Relaxed structures: amorphous Si39Y36Al25 oxynitride with 20% N

A learned potential made each cell by melting and quenching, and DFT then relaxed it at 0 K.

A cell of the glass, with its volume free (Al10N12O48Si15Y14), relaxed in r2SCAN+rVV10:
99
Lattice="10.706 0 0 0 10.706 0 0 0 10.706" pbc="T T T"
O 3.168 9.374 0.003
Y 9.354 8.525 0.11
Si 1.57 9.173 0.094
O 8.348 10.531 0.142
N 9.503 2.238 0.179
O 6.14 5.669 0.512
Y 1.148 1.859 0.732
O 1.087 7.712 0.686
Y 5.114 7.99 0.739
Si 6.753 10.596 0.682
N 3.651 1.655 0.757
Si 4.754 4.865 0.868
O 7.686 7.587 0.885
O 0.784 10.353 0.872
N 9.011 4.68 1.182
N 6.382 1.415 1.269
N 3.541 5.941 1.294
O 0.894 3.936 1.383
Al 7.699 5.923 1.385
O 5.29 3.676 1.787
O 6.357 9.544 1.849
Si 4.922 2.044 1.878
Y 8.221 2.344 2.061
Si 10.374 4.592 2.234
Al 0.798 7.542 2.464
O 10.047 8.582 2.518
O 0.221 5.978 2.722
O 5.161 7.323 2.868
Si 3.717 6.462 3.003
O 0.804 1.702 3.06
O 7.92 6.145 3.09
N 2.456 7.705 3.253
O 3.413 10.385 3.263
O 8.638 0.728 3.399
Y 7.169 8.243 3.372
O 4.693 2.049 3.524
Y 10.531 10.411 3.534
N 9.661 3.721 3.571
N 3.861 5.173 4.07
Si 2.898 9.111 4.088
Si 0.172 2.728 4.298
Al 8.741 5.223 4.335
Y 2.808 1.427 4.512
O 1.567 9.853 4.842
O 6.681 10.08 4.764
N 1.444 3.565 4.928
Al 8.065 0.418 5.05
O 7.245 4.71 5.136
Si 2.732 4.632 5.176
O 9.856 6.344 5.186
Y 5.479 3.367 5.297
O 4.031 8.707 5.251
O 10.456 1.607 5.421
O 7.178 7.56 5.435
O 9.308 9.936 5.64
Al 5.295 9.884 5.742
O 7.403 1.82 5.875
O 2.064 6.067 5.858
O 4.39 0.671 6.079
Al 6.729 6.058 6.121
O 3.588 3.658 6.211
Si 0.461 6.34 6.164
O 2.057 1.293 6.794
Y 8.698 8.123 6.822
O 5.197 6.021 6.928
N 0.391 7.878 6.948
Y 0.605 10.285 6.904
O 0.106 5.173 7.231
Y 3.682 7.591 7.233
Si 3.392 0.537 7.418
Si 7.643 2.513 7.363
O 9.041 3.391 7.354
O 5.59 9.225 7.352
Y 0.586 2.885 7.471
O 6.323 3.471 7.484
O 7.911 6.052 7.499
O 2.832 9.703 7.565
Al 9.265 5.062 8.202
O 10.456 0.914 8.503
O 7.706 1.393 8.519
Si 0.659 7.553 8.583
O 7.844 8.817 8.738
N 3.955 1.175 8.82
Y 6.121 5.249 8.832
O 2.084 6.786 8.84
Si 6.223 8.958 8.83
O 9.987 6.951 9.223
O 5.421 7.526 9.208
O 0.764 9.064 9.327
O 8.048 4.427 9.517
O 10.485 4.405 9.499
Al 9.034 1.033 9.574
O 1.95 3.125 9.602
Al 3.618 2.626 9.795
O 4.325 4.27 10.051
N 5.754 9.973 10.129
Al 4.129 0.162 10.309
Si 9.279 3.851 10.443
Y 1.814 5.227 10.458

A cell of the glass, with its volume free (Al10N12O48Si15Y14), relaxed in r2SCAN+rVV10:
99
Lattice="10.8058 0 0 0 10.8058 0 0 0 10.8058" pbc="T T T"
O 5.409 5.441 0.104
Al 8.463 10.242 0.299
O 2.7 5.014 0.537
Al 0.79 0.179 0.56
O 1.434 1.879 0.639
Y 6.719 7.569 0.559
Y 5.451 0.676 0.841
O 8.788 6.694 0.796
O 6.689 9.617 1.173
O 3.771 9.792 1.208
O 4.084 2.448 1.391
O 6.897 3.822 1.53
O 0.458 4.22 1.826
Si 1.738 5.298 1.869
O 9.127 9.868 1.873
Y 4.693 4.578 2.041
O 1.318 6.85 2.035
O 9.183 2.938 2.222
N 1.204 10.729 2.328
O 6.854 1.395 2.483
O 5.626 6.612 2.563
Si 7.587 2.826 2.656
Y 2.244 1.931 2.757
Y 9.742 7.091 2.856
Y 2.356 8.861 2.896
Al 10.408 10.242 2.949
N 2.629 4.645 3.132
Si 10.388 3.714 3.167
O 0.102 8.718 3.648
Y 7.237 10.222 3.566
N 7.801 7.941 3.652
Si 6.15 7.536 3.801
O 5.304 8.905 3.874
N 0.385 2.522 4.001
N 9.934 5.081 3.982
O 9.532 0.323 4.209
O 7.426 3.215 4.22
O 4.834 4.375 4.328
O 3.315 1.127 4.527
Si 3.28 4.74 4.647
Si 10.384 1.482 5.011
N 2.392 9.104 5.126
Y 5.046 2.347 5.267
O 6.383 0.727 5.353
O 6.489 6.965 5.449
Si 7.987 7.888 5.479
Al 2.474 0.049 5.627
Si 9.816 5.582 5.579
O 2.821 6.039 5.588
N 9.558 7.234 5.57
O 7.844 9.517 5.719
O 2.846 3.635 5.829
O 0.651 0.571 5.929
Al 7.948 3.282 5.929
Y 0.117 9.01 5.863
O 9.373 2.164 6.131
Al 2.815 7.748 6.244
O 8.565 4.883 6.379
O 0.287 5.241 6.615
Al 6.833 10.573 6.742
N 6.369 3.619 6.845
Al 2.003 4.801 6.817
O 1.318 7.721 7.198
O 2.834 0.052 7.331
O 4.166 7.44 7.359
O 7.841 7.829 7.438
Y 6.793 5.879 7.454
O 4.643 1.809 7.59
O 9.851 9.618 7.812
N 5.402 9.937 7.795
O 7.649 0.796 7.937
Si 4.188 0.308 8.14
Y 10.318 1.028 8.124
Si 5.445 3.165 8.141
Al 0.494 6.45 8.074
O 1.95 5.459 8.446
Si 4.948 8.44 8.389
Si 8.966 8.439 8.518
O 4.273 4.226 8.58
O 0.995 2.382 8.957
N 9.884 7.087 8.986
O 8.949 2.54 9.184
O 5.862 7.318 9.155
Si 7.559 1.724 9.269
N 6.25 2.798 9.592
Y 3.704 6.096 9.63
O 3.791 8.558 9.633
O 7.812 5.334 9.669
N 3.904 0.489 9.809
O 8.208 8.952 9.88
Y 2.873 2.635 10.032
Si 9.276 6.026 10.164
O 10.423 4.939 10.266
O 1.619 9.817 10.381
O 10.041 0.419 10.542
Si 3.21 9.871 10.488
O 7.449 0.802 10.594
Al 6.705 4.29 10.606
Y 10.405 2.912 10.773

A cell of the glass, with its volume free (Al10N12O48Si15Y14), relaxed in r2SCAN+rVV10:
99
Lattice="10.7922 0 0 0 10.7922 0 0 0 10.7922" pbc="T T T"
O 1.485 3.936 0.056
O 7.159 9.133 0.07
O 8.195 6.445 0.342
O 0.359 6.89 0.318
O 8.63 0.745 0.404
Si 1.88 10.615 0.747
O 6.584 2.735 0.871
Y 6.577 0.399 1.108
O 2.571 1.209 1.227
O 9.937 4.498 1.194
Al 9.712 6.209 1.154
O 10.587 2.129 1.269
Si 0.453 3.55 1.304
Si 4.349 8.844 1.274
O 2.703 9.18 1.369
O 4.654 7.239 1.499
O 0.495 10.195 1.509
O 4.265 3.779 1.693
Y 7.424 8.124 2.091
Si 5.63 2.977 2.153
O 2.243 6.349 2.407
Y 0.726 8.154 2.363
N 5.304 9.645 2.386
Y 9.684 0.532 2.518
O 1.46 3.811 2.546
O 7.985 10.055 2.525
N 9.466 7.159 2.653
N 5.15 1.529 2.787
Y 4.704 5.72 2.935
O 6.313 4.078 3.169
O 8.007 1.893 3.368
Si 1.849 5.168 3.464
Si 5.02 0.04 3.593
Y 2.925 2.234 3.599
O 6.987 6.636 3.957
O 3.48 0.02 4.188
Al 7.551 3.422 4.244
Al 8.869 6.292 4.152
O 8.944 4.464 4.302
N 3.215 4.637 4.257
O 0.55 5.406 4.35
O 0.924 8.776 4.32
O 4.546 7.387 4.54
Si 7.744 0.984 4.797
O 0.891 2.58 4.897
N 6.113 0.152 5.012
N 9.278 0.285 4.993
Al 10.553 3.998 5.066
Si 5.925 6.868 5.234
Y 2.962 8.947 5.379
O 9.486 6.924 5.607
Al 0.153 7.815 5.613
N 7.147 2.386 5.702
N 4.252 2.701 5.657
Si 4.028 4.389 5.709
O 5.541 5.275 5.726
Si 5.597 1.713 5.943
O 1.719 7.167 6.12
O 6.585 7.748 6.346
Si 9.487 10.35 6.486
O 10.611 9.159 6.736
O 10.215 3.885 6.756
O 4.488 9.277 6.803
Al 6.29 9.44 6.789
Y 0.95 1.737 6.934
O 3.421 5.177 7.04
O 8.026 9.94 7.052
O 2.006 10.554 7.268
O 5.391 1.009 7.448
Al 2.138 6.367 7.585
O 10.082 0.54 7.728
Al 9.368 4.589 8.109
Y 5.443 5.214 8.355
Al 0.921 9.57 8.385
O 1.112 5.315 8.585
O 6.236 9.651 8.618
Y 3.824 10.209 8.642
O 2.006 2.735 8.655
O 9.472 6.375 8.808
N 1.811 7.817 8.774
Si 5.852 1.711 8.87
O 5.164 3.157 8.873
N 7.722 4.57 8.961
O 7.414 1.578 9.116
N 6.506 7.006 9.209
O 10.252 3.47 9.275
Si 1.028 3.863 9.254
Y 8.521 10.357 9.304
Al 0.073 7.366 9.411
O 10.272 9.035 9.378
Si 7.912 6.16 9.538
Si 6.066 8.503 9.775
O 3.832 5.212 9.88
O 1.84 10.479 9.912
O 4.924 0.972 10.027
N 4.486 8.782 10.358
Y 3.623 2.949 10.488
Y 8.539 2.879 10.639
Y 2.82 6.838 10.689

A cell of the glass, with its volume free (Al9N12O50Si16Y15), relaxed in r2SCAN+rVV10:
102
Lattice="11.0129 0 0 0 11.0129 0 0 0 11.0129" pbc="T T T"
N 2.406 5.869 0.011
O 5.102 8.023 0.152
Si 2.049 0.487 0.669
Y 2.849 8.12 0.831
Y 10.164 2.719 1.029
O 6.966 9.784 1.139
Y 10.245 7.271 1.167
O 2.985 1.621 1.411
Si 5.904 8.656 1.42
Y 5.238 2.779 1.455
O 9.158 0.938 1.649
Si 2.028 5.37 1.637
N 0.842 8.505 1.588
O 0.994 0.102 1.817
N 0.35 5.362 2.08
O 6.673 7.376 2.136
O 4.519 8.84 2.339
N 2.89 4.112 2.385
O 6.234 4.408 2.498
O 2.785 6.608 2.505
O 9.034 3.933 2.592
Si 1.006 9.726 2.714
Si 2.732 2.5 2.842
Si 10.035 5.144 3.149
Y 4.864 5.926 3.206
N 9.217 6.677 3.173
N 6.9 1.869 3.334
O 4.234 2.308 3.524
Al 7.472 3.598 3.473
Si 7.643 7.254 3.48
O 5.002 10.928 3.577
O 1.521 2.054 3.746
O 10.677 9.922 3.686
Y 8.781 0.412 3.755
Si 4.038 9.599 3.826
N 2.361 9.839 3.768
Si 5.496 1.363 4.062
O 7.903 8.79 4.094
Y 1.788 5.223 4.457
O 10.594 4.664 4.568
N 6.691 6.447 4.588
O 3.89 5.602 5.027
Y 10.03 8.175 5.058
N 4.847 8.813 5.07
Y 1.06 0.363 5.179
O 10.09 1.501 5.192
O 7.858 4.059 5.173
Al 6.606 9.35 5.303
O 7.405 10.911 5.498
O 0.723 6.935 5.644
O 5.368 1.538 5.69
Si 7.508 5.56 5.76
O 1.527 3.838 6.113
Y 10.387 3.333 6.324
O 8.866 6.295 6.344
O 10.838 9.786 6.281
Y 4.719 7.086 6.473
O 2.86 0.672 6.568
Si 4.151 1.62 6.797
O 6.994 8.571 6.837
O 6.405 5.507 6.98
O 4.027 3.183 7.091
Y 7.184 1.215 7.222
Al 2.746 4.334 7.232
O 2.667 6.166 7.153
Si 1.122 6.651 7.197
O 8.816 2.775 7.89
O 0.171 5.505 7.95
Al 10.909 9.328 7.93
O 4.968 0.868 8.042
O 0.917 7.941 8.133
O 0.507 2.019 8.33
O 9.262 8.739 8.27
Si 7.614 9.039 8.256
Al 6.133 4.788 8.549
O 4.377 8.609 8.468
Y 9.188 6.484 8.572
N 6.368 2.966 8.736
Y 3.268 10.475 8.688
O 7.29 10.543 8.709
O 0.927 10.478 8.757
N 2.378 4.316 8.999
Si 7.981 3.283 9.209
N 4.826 5.864 9.212
Si 0.081 0.765 9.278
O 7.855 4.942 9.26
O 7.134 7.827 9.266
O 3.151 1.641 9.546
Al 5.363 7.586 9.501
O 9.63 0.345 9.63
Al 4.911 2.13 9.578
Al 1.695 2.709 9.565
Al 0.871 5.253 9.825
Si 3.583 4.992 10.007
O 10.518 6.344 10.289
O 8.482 2.713 10.633
O 0.467 3.679 10.551
O 0.93 1.244 10.676
O 4.408 3.71 10.667
O 5.775 1.35 10.934
Y 7.803 0.434 10.982
O 2.821 10.272 10.966

A cell of the glass, with its volume free (Al10N12O48Si15Y14), relaxed in r2SCAN+rVV10:
99
Lattice="10.6949 0 0 0 10.6949 0 0 0 10.6949" pbc="T T T"
O 1.94 10.51 0.044
Al 8.077 1.594 0.102
O 7.791 10.55 0.061
O 2.488 4.513 0.162
O 7.437 5.818 0.18
Si 6.068 10.032 0.283
O 6.631 2.593 0.686
Si 2.588 2.99 0.676
Si 6.997 7.158 0.967
O 1.85 7.389 0.961
Y 9.133 4.372 1.137
Y 3.583 6.114 1.175
Y 0.602 0.902 1.272
Al 0.159 7.593 1.473
O 4.729 4.183 1.753
O 5.697 6.75 1.932
N 5.981 10.502 1.926
O 8.178 7.569 2.032
O 0.067 9.29 1.978
O 2.453 2.331 2.117
Si 6.166 3.491 2.082
O 8.992 0.999 2.17
O 10.339 6.031 2.201
Y 8.066 9.714 2.518
O 10.373 3.076 2.595
N 7.495 4.322 2.761
O 2.117 5.216 2.943
O 4.135 8.209 3.172
Si 5.71 0.718 3.304
Si 9.814 1.796 3.395
N 5.791 2.434 3.435
Si 0.746 5.849 3.431
Si 5.343 7.068 3.513
Y 3.546 3.625 3.649
O 0.399 0.717 3.681
Al 0.531 9.394 3.692
O 0.797 7.45 3.946
O 4.287 0.192 3.993
Y 8.414 6.337 4.052
N 4.591 5.715 4.17
O 9.478 9.382 4.199
O 6.964 0.248 4.346
Si 3.772 9.341 4.257
Al 7.34 3.351 4.397
N 6.645 7.676 4.389
O 2.181 9.629 4.359
O 10.545 5.215 4.645
N 8.887 2.141 4.786
O 1.998 2.984 5.207
O 8.114 4.621 5.416
Y 2.095 0.906 5.594
Si 7.786 0.971 5.647
O 4.418 8.829 5.676
Si 4.288 5.52 5.79
Si 9.299 9.208 5.806
Al 9.648 3.819 5.87
O 4.316 3.878 6.02
O 9.208 7.586 5.965
Al 5.941 7.865 6.032
O 2.674 5.734 6.213
Y 0.618 6.796 6.305
O 0.226 9.484 6.256
N 6.79 2.201 6.404
Al 2.088 4.059 6.592
N 8.35 10.356 6.567
O 5.277 6.347 6.758
N 3.872 1.029 6.915
Al 4.977 2.442 6.866
O 0.341 4.465 6.891
O 9.191 2.856 7.405
O 0.88 1.126 7.558
O 6.353 8.5 7.605
Y 4.491 9.786 7.736
Si 0.687 10.182 7.712
Si 7.605 2.927 7.807
N 2.252 9.596 8.032
O 7.269 4.422 8.202
O 2.417 3.598 8.267
O 0.516 6.985 8.432
O 5.026 3.087 8.537
O 8.545 7.173 8.643
Y 6.446 6.261 8.826
Y 8.073 9.345 8.798
Y 0.105 3.309 8.888
O 10.307 9.797 8.854
Y 2.751 1.076 9.097
O 7.342 1.888 9.099
Al 3.737 4.16 9.363
Si 9.894 6.656 9.355
O 4.451 5.722 9.722
N 5.192 0.165 9.753
Al 5.597 2.004 9.867
O 10.005 5.115 9.851
Y 1.439 8.624 9.891
O 1.399 2.314 10.447
O 3.923 2.537 10.522
O 9.545 2.462 10.634
O 10.085 7.688 10.612
N 6.442 8.378 10.608

A cell of the glass, with its volume free (Al10N12O48Si15Y14), relaxed in r2SCAN+rVV10:
99
Lattice="10.8075 0 0 0 10.8075 0 0 0 10.8075" pbc="T T T"
O 2.874 1.884 0.297
Al 6.522 7.149 0.307
Si 5.311 4.594 0.572
Si 9.722 7.45 0.564
Y 5.623 1.655 0.689
O 9.2 3.171 0.679
O 7.313 0.375 0.801
O 10.117 0.795 0.999
Al 0.418 10.208 0.956
O 4.245 5.657 1.051
Y 0.704 5.104 1.438
O 10.143 8.836 1.354
O 9.392 6.148 1.515
Si 10.034 2.266 1.749
O 5.904 3.579 1.721
O 0.711 2.935 1.78
Y 3.936 7.521 1.852
Y 7.815 9.467 1.91
O 6.247 7.595 1.958
O 1.635 10.582 2.105
O 4.75 0.917 2.709
Y 2.507 1.985 2.675
O 2.163 6.084 2.69
Al 8.87 5.912 3.215
O 3.755 9.347 3.229
N 9.551 2.275 3.441
O 3.614 3.862 3.423
O 10.32 4.908 3.454
O 6.328 9.553 3.533
O 8.872 10.538 3.496
O 4.483 6.342 3.745
O 8.618 7.621 3.668
Al 2.128 9.979 3.684
Si 4.959 10.403 3.689
O 7.34 5.282 3.778
Si 3.127 5.381 3.849
Y 5.882 3.623 3.945
Y 6.417 7.287 4.157
Si 8.58 1.124 4.322
Si 10.443 3.48 4.322
O 2.377 0.727 4.448
O 1.234 3.157 4.425
O 1.012 8.836 4.35
N 7.034 1.671 4.642
Y 9.794 9.042 4.795
N 4.907 10.689 5.389
N 2.582 5.531 5.455
O 9.275 0.572 5.774
Si 5.815 1.31 5.775
Al 0.789 5.28 5.846
N 10.013 4.046 5.853
N 4.885 2.721 5.974
N 3.192 8.444 5.98
Y 2.624 2.246 6.075
N 0.04 6.972 6.141
O 5.548 6.482 6.19
Al 1.377 8.38 6.241
Al 3.722 6.715 6.319
O 8.114 6.726 6.48
Si 3.892 9.859 6.538
O 0.34 9.878 6.578
O 0.451 1.857 6.906
Si 10.364 0.468 7.015
O 2.867 0.218 7.147
Si 10.557 3.351 7.3
Si 6.751 6.231 7.252
Si 9.598 6.832 7.254
O 6.327 0.957 7.357
O 1.074 4.367 7.483
O 6.855 4.798 7.928
N 4.787 9.464 7.981
O 1.355 8.171 8.148
O 9.396 8.315 8.059
Y 5.495 3.033 8.231
O 3.692 6.583 8.155
O 6.585 7.395 8.439
O 9.737 5.79 8.473
Si 5.862 10.657 8.491
N 10.009 0.116 8.587
O 2.907 2.52 8.59
O 9.626 3.025 8.563
Al 0.163 9.366 8.644
Al 4.773 7.827 8.802
Y 1.457 6.092 8.885
Al 7.932 8.519 9.026
O 7.263 10.106 9.059
Y 2.782 0.373 9.318
O 5 0.727 9.565
O 7.092 2.618 9.713
Y 8.377 4.417 9.758
Y 8.705 1.197 9.989
Si 2.989 3.219 10.099
N 4.606 3.652 10.195
O 1.113 9.885 10.171
O 1.895 4.416 10.376
O 5.013 7.956 10.522
O 0.276 6.843 10.669
N 8.208 7.875 10.688
O 6.628 5.432 10.805
